Relaxed surfaces of Hg2NiAg2F18 (P-3)

Miller indices refer to the conventional cell with roughly a = 4.9 Å, c = 14.1 Å. A slab's termination, or an adsorbate's site, needn't be the most stable one. Unless it was free, the lattice is the bulk crystal's, which may come from another functional.

A (0001) slab (2 Ag, 18 F, 2 Hg and 1 Ni atoms), relaxed in r2SCAN+rVV10:
23
Lattice="4.9703 0 0 -2.4851 4.3044 0 0 0 26.0931" pbc="T T F"
F 0.845 1.593 7.208
F -1.527 2.776 7.208
F 0.683 4.239 7.208
Ag 0 2.87 8.266
F -0.67 1.473 9.437
F 1.544 2.987 9.437
F -0.874 4.148 9.437
Hg 2.485 1.435 10.796
F 0.548 1.343 12.022
F -1.596 3.158 12.022
F 1.048 4.107 12.022
Ni 0 0 13.047
F 1.437 0.197 14.071
F 4.081 1.146 14.071
F 1.938 2.961 14.071
Hg 0 2.87 15.297
F 3.359 0.156 16.656
F 0.941 1.317 16.656
F 3.156 2.831 16.656
Ag 2.485 1.435 17.828
F 1.802 0.065 18.885
F 4.013 1.528 18.885
F 1.641 2.711 18.885

A (0001) slab (4 Ag, 36 F, 4 Hg and 2 Ni atoms), relaxed in r2SCAN+rVV10 with the first 24 atoms held:
46
Lattice="4.9703 0 0 -2.4851 4.3044 0 0 0 40.08" pbc="T T F"
Ni 0 0 13.047
F 1.435 0.21 14.071
F 4.071 1.138 14.071
F 1.949 2.957 14.071
Hg 0 2.87 15.28
F 3.333 0.136 16.667
F 0.936 1.35 16.667
F 3.186 2.819 16.667
Ag 2.485 1.435 17.836
F 1.746 0.091 18.893
F 4.018 1.466 18.893
F 1.691 2.747 18.893
F 0.794 1.558 21.187
F -1.533 2.838 21.187
F 0.739 4.213 21.187
Ag 0 2.87 22.244
F -0.701 1.486 23.413
F 1.549 2.955 23.413
F -0.848 4.168 23.413
Hg 2.485 1.435 24.8
F 0.536 1.348 26.009
F -1.586 3.166 26.009
F 1.05 4.095 26.009
Ni 0 0 27.033
F 0.843 1.593 7.208
F -1.527 2.778 7.208
F 0.684 4.238 7.208
Ag 0 2.87 8.266
F -0.671 1.474 9.437
F 1.544 2.986 9.437
F -0.873 4.148 9.437
Hg 2.485 1.435 10.798
F 0.545 1.345 12.022
F -1.593 3.16 12.022
F 1.048 4.104 12.022
F 1.437 0.201 28.058
F 4.078 1.144 28.058
F 1.941 2.959 28.058
Hg 0 2.87 29.282
F 3.358 0.156 30.643
F 0.941 1.318 30.643
F 3.156 2.831 30.643
Ag 2.485 1.435 31.814
F 1.801 0.066 32.872
F 4.013 1.527 32.872
F 1.642 2.712 32.872
